Relaxed surfaces of Mn2VSi (Fm-3m)

Miller indices refer to the conventional cell with roughly a = 5.6 Å. A slab's termination, or an adsorbate's site, needn't be the most stable one. Unless it was free, the lattice is the bulk crystal's, which may come from another functional.

A (110) slab (10 Mn, 5 Si and 5 V atoms, net moment 12.3 μB), relaxed in r2SCAN:
20
Lattice="3.9812 0 0 0 5.6302 0 0 0 22.5223" pbc="T T F"
V 0 0 7.194
Mn 1.991 1.419 7.223
Si 0 2.815 7.2
Mn 1.991 4.211 7.223
Mn 0 1.394 9.243
Mn 0 4.236 9.243
Si 1.991 0 9.283
V 1.991 2.815 9.278
V 0 0 11.261
Mn 1.991 1.414 11.261
Si 0 2.815 11.261
Mn 1.991 4.217 11.261
Si 1.991 0 13.239
V 1.991 2.815 13.244
Mn 0 1.394 13.28
Mn 0 4.236 13.28
V 0 0 15.328
Mn 1.991 1.419 15.299
Si 0 2.815 15.322
Mn 1.991 4.211 15.299

A (110) slab with H added as an adsorbate (1 H, 20 Mn, 10 Si and 10 V atoms, net moment 24.2 μB), relaxed in r2SCAN with the first 24 atoms held:
41
Lattice="3.9812 5.6302 0 -3.9812 5.6302 0 0 0 22.5223" pbc="T T F"
V 0 0 5.944
V 0 5.63 5.944
Si 0 2.815 5.95
Mn -1.991 4.211 5.973
Mn 1.991 4.211 5.973
Mn -1.991 7.05 5.973
Mn 1.991 7.05 5.973
Si 0 8.445 5.95
Mn 0 1.394 7.993
V -1.991 2.815 8.028
V 1.991 2.815 8.028
Mn 0 4.236 7.993
Si -1.991 5.63 8.033
Si 1.991 5.63 8.033
Mn 0 7.024 7.993
Mn 0 9.867 7.993
V 0 0 10.011
Si 0 2.815 10.011
Mn -1.991 4.217 10.011
Mn 1.991 4.217 10.011
V 0 5.63 10.011
Mn -1.991 7.044 10.011
Mn 1.991 7.044 10.011
Si 0 8.445 10.011
Mn 0.001 1.392 12.034
V 1.991 2.819 11.991
Mn 0 4.238 12.034
Si -1.99 5.63 11.968
Si 1.991 5.63 11.998
Mn 0 7.022 12.034
V 1.991 8.441 11.99
Mn 0 9.868 12.033
Mn -1.989 4.2 14.017
Mn -1.989 7.059 14.018
Si 0.001 2.815 14.064
Mn 1.992 4.214 14.069
V -3.977 5.629 14.089
V -0.002 5.629 14.091
Mn 1.992 7.044 14.069
Si 0.001 8.444 14.063
H -2.023 5.63 15.118
